Relaxed structures from a DFT study of a vacancy of La next to a vacancy of O in La2O3 (P-3m1)

They can include metastable forms and reference structures, such as a clean host or a free molecule. Learned potentials proposed many of the starting structures, and made any amorphous part.

A periodic cell (La47O71, charge -1), relaxed in HSE06:
118
Lattice="0 13.5758 0 11.757 -6.7879 0 0 -6.7879 -12.2783" pbc="T T T"
O 11.648 -11.236 -11.482
O 4.029 -4.447 -11.481
O 5.949 -7.95 -11.412
O 9.828 -7.932 -11.387
O 7.812 -4.558 -11.37
O 11.73 -4.519 -11.391
O 9.728 -1.162 -11.413
O 1.96 -1.051 -11.442
O 5.849 -1.144 -11.386
O 7.865 2.23 -11.37
O 3.946 2.268 -11.391
La 5.797 -5.684 -10.75
La 0.069 -2.299 -10.769
La 3.852 -2.298 -10.769
La 9.88 1.104 -10.75
La 7.885 -9.079 -10.74
La 9.797 -5.673 -10.725
La 7.792 -2.292 -10.74
La 5.88 1.116 -10.725
La 1.959 1.172 -10.743
La 11.628 -2.288 -10.619
La 4.048 4.5 -10.618
O 1.959 3.748 -9.468
O 9.856 -3.391 -9.278
O 5.821 3.395 -9.278
O 9.807 -10.188 -9.176
O 4.126 -7.033 -9.169
O 7.887 -6.813 -9.154
O 5.871 -3.399 -9.176
O 11.551 -0.246 -9.169
O 7.791 -0.024 -9.153
O 0.006 0.12 -9.177
O 3.913 0.12 -9.176
O 1.96 -3.022 -9.105
La 3.892 -4.46 -7.781
La 1.959 5.71 -7.773
La 0.027 9.117 -7.78
La 9.744 -7.918 -7.716
La 7.788 -4.551 -7.677
La 1.96 -1.07 -7.694
La 5.933 -1.131 -7.716
La 9.826 -1.116 -7.672
La 7.888 2.237 -7.677
La 5.85 5.671 -7.671
La 11.698 -4.556 -7.625
La 3.979 2.231 -7.625
O 3.942 -2.211 -7.05
O 1.96 7.98 -7.147
O 11.734 -8.999 -7.05
O 5.838 -5.633 -7.036
O 9.765 -5.642 -6.994
O 7.876 -2.312 -7.038
O 5.911 1.146 -6.994
O 9.839 1.156 -7.036
O 1.96 1.257 -7.025
O 0.032 4.482 -7.008
O 3.888 4.482 -7.008
O 7.801 4.476 -7.039
O 9.707 -7.937 -5.314
O 3.903 -4.492 -5.331
O 5.969 -1.149 -5.314
O 1.96 5.755 -5.33
O 0.016 9.085 -5.331
O 11.734 -4.553 -5.17
O 7.788 -4.535 -5.204
O 1.96 -1.053 -5.156
O 9.818 -1.108 -5.219
O 3.943 2.235 -5.17
O 7.889 2.253 -5.204
O 5.859 5.68 -5.219
La 11.694 -9.011 -4.661
La 3.983 -2.224 -4.661
La 5.81 -5.639 -4.591
La 7.888 -2.268 -4.592
La 9.867 1.15 -4.591
La 0.061 4.545 -4.599
La 3.859 4.545 -4.599
La 7.789 4.52 -4.592
La 1.96 7.976 -4.649
La 9.756 -5.702 -4.547
La 5.921 1.086 -4.547
La 1.96 1.215 -4.511
O 1.96 3.655 -3.261
O 11.518 -6.993 -3.152
O 4.158 -0.206 -3.152
O 0.035 6.902 -3.093
O 3.885 6.901 -3.093
O 1.96 10.225 -3.063
O 5.761 -3.359 -3.015
O 9.766 -3.406 -3.036
O 7.841 -0.035 -3.047
O 5.911 3.382 -3.037
O 9.915 3.429 -3.015
O 7.835 6.751 -3.046
La 1.959 -1.158 -1.898
O 1.96 1.134 -1.748
La 9.79 -1.128 -1.554
La 1.96 5.747 -1.602
La 5.887 5.66 -1.554
La 7.851 -4.551 -1.535
La 11.717 -4.496 -1.515
La 5.855 -1.165 -1.547
La 7.826 2.237 -1.535
La 3.959 2.293 -1.515
La 9.821 5.622 -1.547
La 0.006 9.116 -1.523
La 3.913 9.116 -1.523
O 0.03 4.573 -0.962
O 3.89 4.573 -0.961
O 9.789 -5.696 -0.917
O 7.866 -2.298 -0.892
O 5.887 1.092 -0.916
O 9.807 1.139 -0.895
O 7.811 4.49 -0.892
O 5.869 7.927 -0.895
O 1.96 8.001 -0.882
O 3.729 -2.124 -0.727
O 0.189 11.451 -0.728

A periodic cell (La47O71, charge -3), relaxed in HSE06:
118
Lattice="0 13.5758 0 11.757 -6.7879 0 0 -6.7879 -12.2783" pbc="T T T"
O 11.611 -11.212 -11.537
O 4.03 -4.448 -11.478
O 1.957 5.497 -11.532
O 5.913 -7.93 -11.397
O 9.815 -7.915 -11.382
O 7.812 -4.543 -11.365
O 11.744 -4.516 -11.42
O 1.963 -1.081 -11.44
O 5.854 -1.142 -11.364
O 9.781 -1.134 -11.434
O 3.926 2.288 -11.39
O 7.833 2.253 -11.381
La 0.054 -2.296 -10.76
La 9.847 1.162 -10.805
La 0.038 4.548 -10.811
La 3.891 4.584 -10.752
La 7.856 -9.058 -10.724
La 5.799 -5.664 -10.739
La 9.806 -5.649 -10.717
La 3.856 -2.301 -10.747
La 7.837 -2.266 -10.726
La 5.86 1.137 -10.708
La 1.957 1.162 -10.727
O 9.834 -10.152 -9.193
O 7.898 -6.815 -9.158
O 5.837 -3.408 -9.174
O 9.737 -3.446 -9.199
O 7.762 -0.042 -9.16
O 0.018 0.114 -9.201
O 3.894 0.081 -9.184
O 5.935 3.341 -9.19
O 1.975 3.392 -9.214
O 4.155 -6.983 -9.063
O 1.914 -3.021 -9.088
La 9.771 -7.908 -7.694
La 7.845 -4.551 -7.696
La 3.92 -4.502 -7.749
La 1.96 -1.085 -7.661
La 5.89 -1.147 -7.702
La 9.781 -1.146 -7.655
La 3.91 2.244 -7.659
La 7.835 2.231 -7.696
La 0.019 2.287 -7.669
La 5.872 5.642 -7.69
La 2.041 5.702 -7.746
La 0.025 9.152 -7.724
O 1.958 7.978 -7.103
O 11.734 -8.967 -6.975
O 5.875 -5.641 -7.026
O 9.822 -5.644 -7.002
O 7.833 -2.308 -7.027
O 3.926 -2.244 -7.009
O 5.864 1.116 -7.004
O 9.827 1.139 -7.031
O 1.951 1.197 -6.972
O 3.922 4.472 -6.987
O 7.852 4.473 -7.029
O 0.03 4.551 -7.024
O 9.72 -7.928 -5.274
O 3.925 -4.513 -5.292
O 5.939 -1.165 -5.29
O 7.838 2.232 -5.251
O 1.993 5.753 -5.331
O 0.006 9.099 -5.268
O 7.837 -4.545 -5.238
O 1.967 -1.083 -5.151
O 9.796 -1.122 -5.219
O 3.908 2.241 -5.151
O 0.011 2.287 -5.171
O 5.876 5.658 -5.234
La 11.721 -8.986 -4.575
La 5.866 -5.657 -4.606
La 9.809 -5.678 -4.575
La 7.861 -2.293 -4.591
La 3.949 -2.234 -4.588
La 5.872 1.08 -4.57
La 9.819 1.153 -4.611
La 3.883 4.536 -4.581
La 7.811 4.492 -4.602
La 0.067 4.576 -4.607
La 1.965 7.98 -4.636
La 1.949 1.16 -4.448
O 11.506 -6.899 -3.198
O 4.185 -0.155 -3.162
O 1.956 3.707 -3.213
O 5.916 -3.423 -3.075
O 9.742 3.371 -3.095
O 3.919 6.848 -3.078
O 0.024 6.867 -3.109
O 1.995 10.176 -3.061
O 9.768 -3.384 -3.035
O 7.851 -0.02 -3.046
O 5.896 3.385 -3.025
O 7.783 6.761 -3.044
O 1.959 1.15 -1.803
La 7.821 -4.532 -1.559
La 11.708 -4.479 -1.551
La 5.911 -1.141 -1.572
La 9.791 -1.128 -1.554
La 11.753 2.26 -1.577
La 9.756 5.648 -1.593
La 1.967 5.715 -1.594
La 3.924 9.061 -1.553
La 1.977 -1.168 -1.546
La 3.96 2.289 -1.511
La 7.827 2.252 -1.542
La 5.878 5.66 -1.542
O 9.764 -5.677 -0.965
O 11.72 4.521 -0.994
O 0.018 4.587 -0.961
O 3.967 -2.262 -0.931
O 7.874 -2.284 -0.878
O 5.89 1.104 -0.905
O 9.794 1.135 -0.897
O 7.806 4.502 -0.873
O 3.9 4.563 -0.936
O 5.871 7.913 -0.874
O 1.959 7.975 -0.898

A periodic cell (La47O71, charge -1), relaxed in DD-r2SCAN (22.5% exact exchange):
118
Lattice="0 13.59 0 11.7693 -6.795 0 0 -6.795 -12.2225" pbc="T T T"
O 11.656 -11.252 -11.425
O 5.945 -7.965 -11.367
O 4.036 -4.457 -11.425
O 9.747 -1.17 -11.367
O 1.961 -1.059 -11.392
O 9.835 -7.941 -11.345
O 7.823 -4.564 -11.328
O 11.741 -4.526 -11.34
O 5.857 -1.146 -11.345
O 7.869 2.231 -11.328
O 3.951 2.269 -11.34
La 7.89 -9.09 -10.696
La 5.81 -5.692 -10.704
La 9.804 -5.683 -10.682
La 0.064 -2.302 -10.72
La 3.859 -2.302 -10.72
La 7.802 -2.295 -10.696
La 5.888 1.112 -10.682
La 9.883 1.103 -10.704
La 1.961 1.168 -10.689
La 11.646 -2.292 -10.579
La 4.046 4.503 -10.579
O 1.961 3.7 -9.406
O 9.808 -10.197 -9.152
O 5.884 -3.402 -9.152
O 9.859 -3.392 -9.24
O 0.006 0.095 -9.15
O 3.917 0.095 -9.15
O 5.833 3.403 -9.239
O 4.113 -7.036 -9.129
O 7.885 -6.823 -9.136
O 1.961 -3.053 -9.066
O 11.579 -0.241 -9.129
O 7.807 -0.029 -9.136
La 3.889 -4.484 -7.774
La 0.034 9.106 -7.774
La 9.762 -7.932 -7.699
La 7.8 -4.554 -7.661
La 1.961 -1.083 -7.67
La 5.93 -1.137 -7.699
La 7.892 2.241 -7.661
La 1.961 5.709 -7.738
La 11.719 -4.559 -7.612
La 9.832 -1.123 -7.649
La 3.973 2.236 -7.612
La 5.86 5.672 -7.649
O 1.961 7.976 -7.113
O 11.745 -9.023 -7.036
O 9.78 -5.65 -6.987
O 5.848 -5.643 -7.024
O 7.878 -2.314 -7.019
O 3.947 -2.228 -7.036
O 5.912 1.145 -6.987
O 1.961 1.244 -7.007
O 9.844 1.152 -7.024
O 0.028 4.484 -6.984
O 3.895 4.484 -6.984
O 7.814 4.481 -7.019
O 9.725 -7.947 -5.297
O 3.909 -4.507 -5.317
O 5.967 -1.152 -5.297
O 1.961 5.746 -5.295
O 0.014 9.083 -5.317
O 11.75 -4.561 -5.16
O 7.8 -4.542 -5.191
O 9.825 -1.114 -5.199
O 3.942 2.234 -5.16
O 7.892 2.253 -5.191
O 5.867 5.681 -5.199
O 1.961 -1.07 -5.138
La 11.706 -9.036 -4.652
La 3.986 -2.241 -4.652
La 5.821 -5.647 -4.579
La 7.889 -2.273 -4.574
La 9.871 1.148 -4.579
La 0.052 4.54 -4.574
La 3.87 4.54 -4.574
La 7.803 4.522 -4.574
La 1.961 7.979 -4.628
La 9.771 -5.707 -4.537
La 5.921 1.088 -4.537
La 1.961 1.208 -4.494
O 1.961 3.621 -3.234
O 11.548 -6.988 -3.146
O 4.144 -0.193 -3.146
O 0.028 6.899 -3.079
O 3.894 6.899 -3.079
O 1.961 10.21 -3.068
O 5.775 -3.366 -3.022
O 9.784 -3.411 -3.042
O 7.846 -0.034 -3.046
O 5.908 3.384 -3.042
O 9.917 3.429 -3.022
O 7.847 6.761 -3.046
La 1.961 -1.16 -1.912
O 1.961 1.118 -1.713
La 5.861 -1.167 -1.555
La 9.803 -1.131 -1.566
La 9.831 5.628 -1.555
La 1.961 5.744 -1.603
La 5.889 5.664 -1.566
La 7.859 -4.558 -1.548
La 11.737 -4.51 -1.518
La 7.833 2.237 -1.548
La 3.955 2.285 -1.519
La 0.008 9.117 -1.53
La 3.914 9.117 -1.53
O 0.029 4.572 -0.968
O 3.894 4.572 -0.968
O 9.797 -5.706 -0.926
O 7.871 -2.301 -0.908
O 5.895 1.089 -0.926
O 9.817 1.139 -0.906
O 7.821 4.494 -0.908
O 5.875 7.934 -0.906
O 1.961 8.003 -0.885
O 3.732 -2.136 -0.74
O 0.191 11.454 -0.74

A periodic cell (La47O71, charge -3), relaxed in DD-r2SCAN (22.5% exact exchange):
118
Lattice="0 13.59 0 11.7693 -6.795 0 0 -6.795 -12.2225" pbc="T T T"
O 11.62 -11.225 -11.484
O 1.96 5.494 -11.48
O 5.918 -7.94 -11.357
O 4.035 -4.455 -11.426
O 11.757 -4.529 -11.372
O 1.966 -1.087 -11.394
O 9.79 -1.139 -11.392
O 9.826 -7.926 -11.34
O 7.825 -4.549 -11.322
O 5.862 -1.142 -11.322
O 3.929 2.285 -11.345
O 7.838 2.256 -11.338
La 9.851 1.157 -10.756
La 0.034 4.548 -10.763
La 7.864 -9.068 -10.682
La 5.809 -5.673 -10.694
La 9.815 -5.66 -10.676
La 0.052 -2.3 -10.715
La 3.864 -2.305 -10.702
La 7.843 -2.271 -10.684
La 5.868 1.136 -10.667
La 1.96 1.157 -10.684
La 3.899 4.585 -10.707
O 9.835 -10.166 -9.161
O 5.856 -3.407 -9.15
O 9.76 -3.441 -9.169
O 0.016 0.091 -9.168
O 3.9 0.065 -9.156
O 1.975 3.389 -9.177
O 5.933 3.354 -9.163
O 7.898 -6.822 -9.137
O 7.785 -0.038 -9.141
O 4.154 -6.977 -9.032
O 1.923 -3.049 -9.048
La 9.789 -7.919 -7.674
La 7.849 -4.555 -7.679
La 3.912 -4.516 -7.743
La 5.892 -1.15 -7.684
La 7.85 2.235 -7.679
La 5.881 5.647 -7.67
La 2.04 5.704 -7.727
La 0.031 9.153 -7.708
La 9.792 -1.15 -7.639
La 1.963 -1.09 -7.637
La 3.914 2.248 -7.641
La 0.02 2.288 -7.648
O 1.959 7.976 -7.074
O 11.747 -8.985 -6.957
O 9.83 -5.652 -6.989
O 5.881 -5.646 -7.012
O 3.933 -2.253 -6.994
O 7.837 -2.31 -7.011
O 5.874 1.117 -6.994
O 9.837 1.139 -7.015
O 1.955 1.193 -6.955
O 3.928 4.478 -6.971
O 7.863 4.481 -7.012
O 0.03 4.552 -7.004
O 9.737 -7.937 -5.252
O 3.927 -4.523 -5.278
O 5.941 -1.164 -5.27
O 1.994 5.747 -5.305
O 7.845 -4.549 -5.223
O 9.806 -1.127 -5.203
O 7.847 2.236 -5.237
O 0.011 2.285 -5.16
O 5.883 5.663 -5.218
O 0.007 9.102 -5.249
O 1.97 -1.092 -5.139
O 3.914 2.243 -5.144
La 11.738 -9.005 -4.556
La 5.871 -5.662 -4.595
La 9.819 -5.682 -4.56
La 7.867 -2.294 -4.577
La 3.951 -2.245 -4.575
La 5.879 1.085 -4.558
La 9.827 1.151 -4.597
La 3.892 4.535 -4.564
La 7.821 4.498 -4.586
La 0.061 4.573 -4.589
La 1.968 7.98 -4.619
La 1.954 1.156 -4.431
O 11.54 -6.898 -3.184
O 4.166 -0.14 -3.152
O 1.961 3.678 -3.196
O 5.915 -3.426 -3.077
O 7.86 -0.017 -3.05
O 9.757 3.372 -3.091
O 3.925 6.848 -3.075
O 0.019 6.861 -3.101
O 1.994 10.181 -3.062
O 9.783 -3.388 -3.042
O 5.901 3.389 -3.035
O 7.795 6.771 -3.048
O 1.961 1.146 -1.78
La 7.83 -4.539 -1.57
La 11.727 -4.492 -1.556
La 1.977 -1.167 -1.553
La 5.916 -1.143 -1.581
La 9.806 -1.132 -1.567
La 7.836 2.251 -1.553
La 11.766 2.26 -1.585
La 1.97 5.714 -1.6
La 5.881 5.664 -1.554
La 9.768 5.651 -1.6
La 3.928 9.069 -1.562
La 3.958 2.285 -1.519
O 9.772 -5.686 -0.976
O 11.731 4.52 -1.003
O 0.019 4.588 -0.969
O 3.972 -2.268 -0.943
O 7.882 -2.287 -0.896
O 5.899 1.104 -0.918
O 9.805 1.132 -0.908
O 7.812 4.505 -0.89
O 3.906 4.565 -0.946
O 5.878 7.921 -0.887
O 1.962 7.978 -0.909

A periodic cell (La47O71, charge -1), relaxed in r2SCAN:
118
Lattice="0 13.632 0 11.8057 -6.816 0 0 -6.816 -12.2535" pbc="T T T"
O 11.694 -11.287 -11.45
O 5.962 -7.99 -11.396
O 9.864 -7.966 -11.374
O 7.847 -4.578 -11.357
O 4.047 -4.471 -11.45
O 11.778 -4.539 -11.37
O 9.778 -1.173 -11.396
O 1.967 -1.062 -11.42
O 5.876 -1.15 -11.374
O 7.894 2.238 -11.357
O 3.963 2.277 -11.37
La 7.913 -9.118 -10.722
La 5.828 -5.71 -10.728
La 9.835 -5.699 -10.708
La 0.063 -2.307 -10.746
La 3.872 -2.307 -10.746
La 7.828 -2.302 -10.722
La 5.906 1.117 -10.708
La 9.912 1.106 -10.728
La 1.967 1.174 -10.713
La 11.685 -2.299 -10.606
La 4.055 4.517 -10.606
O 1.967 3.707 -9.43
O 9.891 -3.402 -9.265
O 5.849 3.414 -9.265
O 9.837 -10.229 -9.174
O 4.123 -7.059 -9.151
O 7.907 -6.844 -9.159
O 5.904 -3.413 -9.174
O 11.618 -0.243 -9.151
O 7.834 -0.028 -9.159
O 0.006 0.096 -9.175
O 3.929 0.096 -9.175
O 1.968 -3.065 -9.087
La 3.9 -4.497 -7.797
La 1.967 5.726 -7.759
La 0.035 9.135 -7.797
La 9.791 -7.956 -7.722
La 7.822 -4.569 -7.683
La 1.967 -1.086 -7.692
La 5.95 -1.14 -7.722
La 9.864 -1.127 -7.67
La 7.918 2.247 -7.683
La 5.877 5.689 -7.67
La 11.754 -4.573 -7.634
La 3.986 2.243 -7.634
O 11.78 -9.05 -7.055
O 3.96 -2.234 -7.055
O 1.967 8 -7.133
O 5.864 -5.66 -7.042
O 9.809 -5.668 -7.006
O 7.904 -2.321 -7.036
O 5.932 1.148 -7.006
O 1.967 1.247 -7.023
O 9.877 1.156 -7.042
O 0.029 4.497 -7
O 3.906 4.497 -7
O 7.836 4.495 -7.036
O 9.754 -7.971 -5.311
O 3.92 -4.52 -5.331
O 5.986 -1.155 -5.311
O 1.967 5.763 -5.307
O 0.015 9.112 -5.331
O 7.822 -4.556 -5.205
O 11.785 -4.576 -5.175
O 1.967 -1.073 -5.154
O 9.857 -1.117 -5.211
O 3.956 2.24 -5.175
O 7.919 2.26 -5.205
O 5.884 5.699 -5.211
La 11.742 -9.063 -4.663
La 3.998 -2.247 -4.663
La 5.838 -5.665 -4.589
La 7.914 -2.28 -4.584
La 9.903 1.151 -4.589
La 7.826 4.536 -4.584
La 0.053 4.552 -4.583
La 3.882 4.553 -4.583
La 1.967 8.003 -4.638
La 9.801 -5.724 -4.548
La 5.94 1.092 -4.548
La 1.967 1.211 -4.509
O 11.585 -7.006 -3.155
O 4.156 -0.19 -3.155
O 1.967 3.623 -3.246
O 9.811 -3.422 -3.05
O 7.869 -0.035 -3.053
O 5.93 3.394 -3.05
O 7.872 6.781 -3.052
O 0.031 6.923 -3.087
O 3.904 6.923 -3.087
O 1.967 10.24 -3.074
O 5.792 -3.376 -3.029
O 9.949 3.44 -3.028
La 1.967 -1.163 -1.917
O 1.967 1.12 -1.695
La 7.883 -4.572 -1.554
La 5.878 -1.172 -1.561
La 9.833 -1.135 -1.572
La 7.858 2.244 -1.554
La 9.862 5.644 -1.561
La 5.908 5.681 -1.572
La 1.967 5.765 -1.608
La 11.774 -4.525 -1.521
La 3.967 2.291 -1.522
La 0.009 9.146 -1.537
La 3.926 9.146 -1.537
O 0.029 4.586 -0.971
O 3.906 4.586 -0.971
O 9.828 -5.723 -0.926
O 7.895 -2.308 -0.91
O 5.913 1.092 -0.926
O 9.848 1.142 -0.909
O 7.846 4.508 -0.91
O 1.967 8.028 -0.886
O 5.893 7.958 -0.909
O 3.744 -2.142 -0.744
O 0.191 11.49 -0.744

A periodic cell (La47O71, charge -3), relaxed in r2SCAN:
118
Lattice="0 13.632 0 11.8057 -6.816 0 0 -6.816 -12.2535" pbc="T T T"
O 11.667 -11.266 -11.501
O 4.042 -4.472 -11.453
O 1.966 5.523 -11.497
O 5.936 -7.964 -11.385
O 9.854 -7.95 -11.369
O 7.849 -4.563 -11.351
O 11.793 -4.542 -11.402
O 1.973 -1.091 -11.423
O 5.88 -1.147 -11.352
O 9.822 -1.14 -11.407
O 3.941 2.291 -11.376
O 7.861 2.262 -11.368
La 9.879 1.165 -10.776
La 0.035 4.557 -10.782
La 7.887 -9.096 -10.708
La 5.827 -5.69 -10.72
La 9.845 -5.677 -10.702
La 0.051 -2.304 -10.741
La 3.877 -2.313 -10.729
La 7.867 -2.278 -10.709
La 5.885 1.138 -10.694
La 1.966 1.16 -10.71
La 3.912 4.596 -10.733
O 9.863 -10.194 -9.187
O 7.92 -6.843 -9.158
O 9.791 -3.452 -9.193
O 5.872 -3.418 -9.174
O 7.808 -0.038 -9.163
O 0.018 0.091 -9.193
O 3.911 0.066 -9.179
O 1.984 3.395 -9.202
O 5.949 3.364 -9.188
O 4.167 -6.997 -9.054
O 1.931 -3.059 -9.07
La 3.924 -4.529 -7.765
La 2.051 5.72 -7.752
La 9.817 -7.943 -7.696
La 7.873 -4.571 -7.7
La 5.909 -1.154 -7.705
La 9.817 -1.157 -7.666
La 1.969 -1.093 -7.659
La 7.873 2.241 -7.701
La 0.019 2.294 -7.671
La 3.927 2.254 -7.663
La 5.9 5.665 -7.692
La 0.032 9.187 -7.735
O 1.964 8 -7.099
O 11.782 -9.013 -6.977
O 5.899 -5.663 -7.029
O 9.86 -5.67 -7.008
O 3.945 -2.259 -7.011
O 7.862 -2.317 -7.029
O 5.892 1.12 -7.012
O 9.872 1.14 -7.045
O 1.961 1.196 -6.971
O 3.939 4.493 -6.989
O 7.887 4.494 -7.03
O 0.031 4.57 -7.035
O 9.767 -7.961 -5.266
O 3.937 -4.536 -5.291
O 5.959 -1.168 -5.282
O 7.875 2.24 -5.253
O 2.001 5.764 -5.322
O 0.006 9.131 -5.266
O 7.87 -4.564 -5.236
O 1.975 -1.094 -5.152
O 9.835 -1.132 -5.224
O 3.926 2.25 -5.157
O 0.011 2.294 -5.178
O 5.902 5.681 -5.229
La 11.774 -9.032 -4.566
La 5.888 -5.679 -4.605
La 9.85 -5.7 -4.569
La 3.962 -2.25 -4.584
La 7.891 -2.301 -4.587
La 5.898 1.089 -4.568
La 9.861 1.152 -4.612
La 3.904 4.55 -4.574
La 7.847 4.511 -4.596
La 0.062 4.587 -4.604
La 1.972 8.005 -4.632
La 1.96 1.161 -4.444
O 11.575 -6.918 -3.19
O 4.179 -0.138 -3.161
O 1.965 3.688 -3.209
O 5.93 -3.436 -3.084
O 7.885 -0.018 -3.057
O 9.789 3.384 -3.098
O 7.823 6.792 -3.05
O 0.019 6.88 -3.113
O 3.935 6.869 -3.083
O 1.997 10.212 -3.068
O 9.813 -3.399 -3.048
O 5.926 3.398 -3.042
O 1.966 1.15 -1.774
La 7.854 -4.553 -1.576
La 11.763 -4.505 -1.555
La 1.982 -1.17 -1.55
La 5.934 -1.148 -1.586
La 9.835 -1.136 -1.574
La 7.863 2.258 -1.56
La 11.802 2.268 -1.592
La 1.976 5.732 -1.606
La 5.902 5.681 -1.561
La 9.799 5.671 -1.599
La 3.939 9.097 -1.57
La 3.972 2.291 -1.524
O 9.803 -5.701 -0.968
O 11.768 4.535 -0.997
O 0.019 4.601 -0.968
O 3.919 4.577 -0.95
O 3.981 -2.274 -0.942
O 7.905 -2.295 -0.898
O 5.918 1.107 -0.919
O 9.836 1.136 -0.911
O 7.84 4.52 -0.889
O 5.896 7.944 -0.892
O 1.967 8.001 -0.912
